Relaxed structures from a DFT study of gaseous Mo(EtCp)(CO)2(NO); name: dicarbonyl(ethylcyclopentadienyl)(nitrosyl)molybdenum

They can include metastable forms and fragments. An ion may have rearranged or come apart. Learned potentials proposed many of the starting structures.

The neutral form of Mo(EtCp)(CO)2(NO) (9 C, 9 H, 1 Mo, 1 N and 3 O atoms, singlet), relaxed in ωB97X-D3(BJ):
23
pbc="F F F"
Mo 1.298 -0.363 0.191
C -0.848 -0.592 1.132
C -1.019 -0.276 -0.246
C -1.749 0.912 -0.821
C -1.77 2.142 0.083
C -0.457 -1.355 -1.002
C 0.047 -2.329 -0.085
C -0.193 -1.859 1.231
H -1.168 0.023 1.972
H -1.3 1.165 -1.795
H -2.784 0.596 -1.038
H -2.296 1.938 1.029
H -2.291 2.977 -0.41
H -0.749 2.474 0.329
H -0.458 -1.435 -2.089
H 0.522 -3.274 -0.35
H 0.074 -2.371 2.155
C 1.573 1.286 -0.885
O 1.679 2.248 -1.501
C 2.891 -1.181 -0.688
O 3.794 -1.681 -1.185
N 2.297 0.276 1.534
O 2.907 0.678 2.441

The cation of Mo(EtCp)(CO)2(NO) (9 C, 9 H, 1 Mo, 1 N and 3 O atoms, charge +1, doublet), relaxed in ωB97X-D3(BJ):
23
pbc="F F F"
Mo 1.264 -0.385 0.127
C -0.82 -0.589 1.075
C -1.04 -0.246 -0.292
C -1.756 0.972 -0.815
C -1.663 2.202 0.085
C -0.515 -1.318 -1.087
C 0.002 -2.315 -0.211
C -0.178 -1.867 1.13
H -1.114 0.008 1.938
H -1.386 1.197 -1.828
H -2.814 0.685 -0.942
H -2.123 2.024 1.068
H -2.191 3.051 -0.373
H -0.617 2.511 0.252
H -0.548 -1.375 -2.176
H 0.448 -3.263 -0.514
H 0.087 -2.412 2.036
C 1.68 1.291 -1.085
O 1.871 2.2 -1.725
C 3.019 -1.472 -0.298
O 3.951 -2.073 -0.5
N 2.029 0.366 1.577
O 2.415 0.809 2.558

The anion of Mo(EtCp)(CO)2(NO) (9 C, 9 H, 1 Mo, 1 N and 3 O atoms, charge -1, doublet), relaxed in ωB97X-D3(BJ):
23
pbc="F F F"
Mo 1.017 -0.869 0.108
C -1.094 -0.292 1.125
C -1.103 0.166 -0.227
C -1.252 1.59 -0.705
C -0.691 2.639 0.254
C -1.051 -0.985 -1.07
C -0.967 -2.141 -0.239
C -1.011 -1.714 1.117
H -1.112 0.338 2.013
H -0.749 1.68 -1.682
H -2.324 1.794 -0.886
H -1.217 2.62 1.222
H -0.8 3.653 -0.165
H 0.376 2.453 0.446
H -1.059 -0.972 -2.16
H -0.896 -3.173 -0.583
H -0.946 -2.357 1.995
C 2.025 0.497 -0.802
O 2.609 1.324 -1.393
C 2.226 -1.984 -0.907
O 2.948 -2.634 -1.561
N 2.059 -0.847 1.69
O 3.015 -0.787 2.411
